Cd4MnS5 (I-4)

The starting structure is a guess, made by putting other elements into another crystal's structure, and relaxing or resizing it with learned potentials.

HSE06: hybrid DFT (our DFT code), gave the structure
r2SCAN: meta-GGA DFT (our DFT code), relaxed for itself

Computing times, on virtual CPUs of a shared AMD EPYC server
Method | k-points | One run
HSE06 (our DFT code) | 5×5×5 | 1.7 min on 8 CPUs
HSE06 (VASP) | 3×3×3 | not given
r2SCAN (our DFT code) | 5×5×5 | 2.3 min on 1 CPU
r2SCAN+rVV10 (our DFT code) | 5×5×5 | 74 s on 1 CPU
HISS (our DFT code) | 3×3×3 | 77 s on 2 CPUs
PBEsol+DMFT (w2dynamics) | 8×8×8 | not given
One run is the wall time to compute the 10-atom cell from scratch, at fixed geometry with those k-points, plus any analysis of its bands, orbitals and charges, which differs between methods. Semilocal runs correct the energies, forces and stresses of HSE06 (VASP) for a coarse k-mesh, and a single run's time leaves them out. DMFT's k-points and times are for primitive cells, which can have fewer atoms, and one run covers its bands and all the iterations of its loop.

The formation energy's elemental references include antiferromagnetic fcc Mn and the S8 molecule. Bulk Cd4MnS5 was computed with parallel spins. At its relaxed geometry under PBEsol, the lower of two antiparallel starts ends within 15 meV per magnetic atom, so the true order is left open.

The crystal is tetragonal (I-4). Its primitive cell in JSON:
{"lattice_angstrom": [[-4.613, 4.613, 2.9181], [4.613, -4.613, 2.9181], [4.613, 4.613, -2.9181]], "species": ["S", "S", "S", "S", "S", "Mn", "Cd", "Cd", "Cd", "Cd"], "fractional": [[0.75, 0.25, 0.5], [0.3372, 0.0466, 0.9019], [0.5647, 0.6628, 0.7094], [0.1447, 0.4353, 0.0981], [0.9534, 0.8553, 0.2906], [0.0, 0.0, 0.0], [0.6004, 0.7976, 0.3987], [0.7983, 0.3996, 0.1972], [0.3989, 0.2017, 0.6013], [0.2024, 0.6011, 0.8028]]}

At 0 K, PBEsol in our DFT code finds no imaginary vibration at the zone centre.

Method | Band gap (eV) | Formation energy (eV/atom) | Spin moment per atom (μB) | Volume per atom (Å³)
HSE06 | 1.98 | −0.866 | 0.50 | 24.84
r2SCAN | 1.23 | −0.885 | 0.50 | 24.61

In HSE06 the valence edge is mainly S p; the conduction edge is mainly Cd s and S s. PBEsol in our DFT code disagrees on the band gap, giving 0.53 eV. The machine-learned potential MACE-MPA-0 disagrees on the formation energy, giving −0.641 eV/atom. Dynamical mean-field theory (PBEsol+DMFT in w2dynamics; U = 6 eV and J = 0.76 eV on Mn d; a static U of 3 eV on S p) describes the paramagnet at 600 K. Such results depend on U and J, and a gap is typically 0.6 eV off. The paramagnet is an insulator, whose states are 29% Mn d just below the gap and 0% just above. It has a gap of about 1.8 eV and unscreened d moments of up to 4.8 μB.